Relaxed crystal structures

Cs3Pd6S8 (Amm2), relaxed in r2SCAN:
{"group": "Amm2", "cell": {"a": 10.51, "b": 6.306, "c": 14.544}, "sites": [["Pd", "2a", 0, 0, 0.5], ["Pd", "2b", 0.5, 0, -0.0008], ["Pd", "8f", 0.2512, 0.2514, -0.0002], ["S", "4c", 0.3307, 0, 0.1045], ["S", "4c", 0.3284, 0, 0.8959], ["S", "4c", 0.1698, 0, 0.6065], ["S", "4c", 0.1696, 0, 0.3945], ["Cs", "2a", 0, 0, 0.1631], ["Cs", "2a", 0, 0, 0.8373], ["Cs", "2b", 0.5, 0, 0.6821]]}

Cs3Pd3S4 (Cmmm), relaxed in r2SCAN:
{"group": "Cmmm", "cell": {"a": 6.528, "b": 10.637, "c": 9.044}, "sites": [["Pd", "2b", 0.5, 0, 0], ["Pd", "4e", 0.25, 0.25, 0], ["S", "8n", 0, 0.3263, 0.1726], ["Cs", "4k", 0, 0, 0.2199], ["Cs", "2c", 0.5, 0, 0.5]]}
